Relaxed structures: P4/nmm WO3(001) on C2/c BiO2(100)

1 cell of WO3(001) on 1 of BiO2(100), with [010] along [010]; the film is strained by +4.9% and −2.6% in the plane and −1.1% along its normal. The learned potential PET-MAD placed the film on the substrate, for up to three pairs of terminations. DFT then relaxed up to 6 Å on each side of the interface, with the rest of the substrate held and the rest of the film rigid, and the same atoms of each slab alone.

The interface (16 Bi, 68 O and 12 W atoms), relaxed in r2SCAN+rVV10:
96
Lattice="5.1653 0 0 0 5.5623 0 0 0 60.48" pbc="T T F"
Bi 3.697 1.939 6.697
O 0.402 1.126 7.228
O 4.634 3.796 7.166
O 2.357 3.048 8.193
O 3.01 0.514 8.31
Bi 3.931 4.289 9.022
Bi 1.235 1.476 9.072
O 0.382 5.327 9.913
O 4.843 2.612 9.957
O 3.03 4.745 10.831
O 2.124 1.957 10.885
Bi 3.802 1.066 11.965
Bi 1.363 3.847 11.965
O 2.144 0.163 13.061
O 3.021 2.945 13.061
O 0.334 2.335 14.035
O 4.831 5.116 14.035
Bi 1.291 0.657 14.895
Bi 3.874 3.438 14.895
O 2.917 1.76 15.754
O 2.249 4.541 15.754
O 0.438 1.15 16.728
O 4.727 3.931 16.728
Bi 3.946 0.247 17.824
Bi 1.22 3.028 17.824
O 4.727 2.126 18.92
O 0.438 4.907 18.92
O 2.249 1.516 19.894
O 2.917 4.297 19.894
Bi 3.874 2.619 20.753
Bi 1.291 5.4 20.753
O 4.831 0.941 21.613
O 0.334 3.722 21.613
O 2.144 0.331 22.587
O 3.021 3.112 22.587
Bi 1.363 2.209 23.682
Bi 3.802 4.991 23.682
O 3.035 1.313 24.759
O 2.135 4.092 24.801
O 0.31 0.653 25.665
O 4.787 3.477 25.703
Bi 3.934 1.783 26.577
Bi 1.217 4.531 26.602
O 2.144 2.748 27.31
O 2.781 0.214 27.434
O 4.755 2.182 28.422
O 0.415 5.113 28.373
Bi 1.464 1.329 28.907
O 2.262 4.099 30.22
W 1.968 4.126 31.885
O 0.769 0.001 31.978
O 0.765 2.697 32.008
O 3.384 2.695 32.229
O 3.388 5.548 32.21
W 4.57 1.344 32.492
O 2.024 4.13 34.129
O 4.736 1.335 34.213
W 2.047 4.129 35.888
O 0.773 2.73 36.137
O 3.355 2.744 36.136
O 0.754 5.507 36.134
O 3.337 5.527 36.137
W 4.638 1.347 36.348
O 2.058 4.128 38.034
O 4.641 1.347 38.113
W 2.056 4.128 39.798
O 0.773 2.73 40.013
O 3.355 2.744 40.011
O 0.754 5.507 40.01
O 3.337 5.527 40.013
W 4.638 1.347 40.224
O 2.058 4.128 41.91
O 4.641 1.347 41.989
W 2.056 4.128 43.674
O 0.773 2.73 43.889
O 3.355 2.744 43.887
O 0.754 5.507 43.886
O 3.337 5.527 43.888
W 4.638 1.347 44.1
O 2.058 4.128 45.785
O 4.641 1.347 45.864
W 2.056 4.128 47.549
O 0.773 2.73 47.764
O 3.355 2.744 47.763
O 0.754 5.507 47.761
O 3.337 5.527 47.764
W 4.638 1.347 47.976
O 4.653 1.35 49.743
O 2.033 4.126 49.679
W 2.135 4.128 51.397
O 3.332 2.784 51.738
O 3.321 5.489 51.73
O 0.791 2.764 51.834
O 0.779 5.472 51.839
W 4.739 1.345 52.019
O 4.578 1.351 53.698

The strained slab of P4/nmm WO3(001) alone (36 O and 12 W atoms), relaxed in r2SCAN+rVV10:
48
Lattice="5.1653 0 0 0 5.5623 0 0 0 38.4" pbc="T T F"
O 2.081 4.141 7.475
W 1.931 4.141 9.154
O 0.73 0.01 9.356
O 0.728 2.711 9.357
O 3.349 2.717 9.455
O 3.351 5.561 9.455
W 4.534 1.359 9.793
O 2.007 4.14 11.438
O 4.623 1.359 11.519
W 2.009 4.142 13.192
O 0.728 2.743 13.444
O 3.31 2.757 13.443
O 0.71 5.52 13.441
O 3.293 5.54 13.444
W 4.594 1.36 13.656
O 2.014 4.141 15.341
O 4.597 1.361 15.42
W 2.011 4.141 17.105
O 0.728 2.743 17.32
O 3.31 2.757 17.319
O 0.71 5.52 17.317
O 3.293 5.54 17.32
W 4.594 1.36 17.531
O 2.014 4.141 19.217
O 4.597 1.361 19.296
W 2.011 4.141 20.981
O 0.728 2.743 21.196
O 3.31 2.757 21.194
O 0.71 5.52 21.193
O 3.293 5.54 21.196
W 4.594 1.36 21.407
O 2.014 4.141 23.093
O 4.597 1.361 23.172
W 2.011 4.141 24.857
O 0.728 2.743 25.072
O 3.31 2.757 25.07
O 0.71 5.52 25.069
O 3.293 5.54 25.072
W 4.594 1.36 25.283
O 1.989 4.139 26.986
O 4.608 1.363 27.05
W 2.091 4.141 28.704
O 3.287 2.797 29.045
O 3.276 5.502 29.037
O 0.746 2.777 29.141
O 0.734 5.485 29.146
W 4.694 1.358 29.326
O 4.533 1.364 31.005
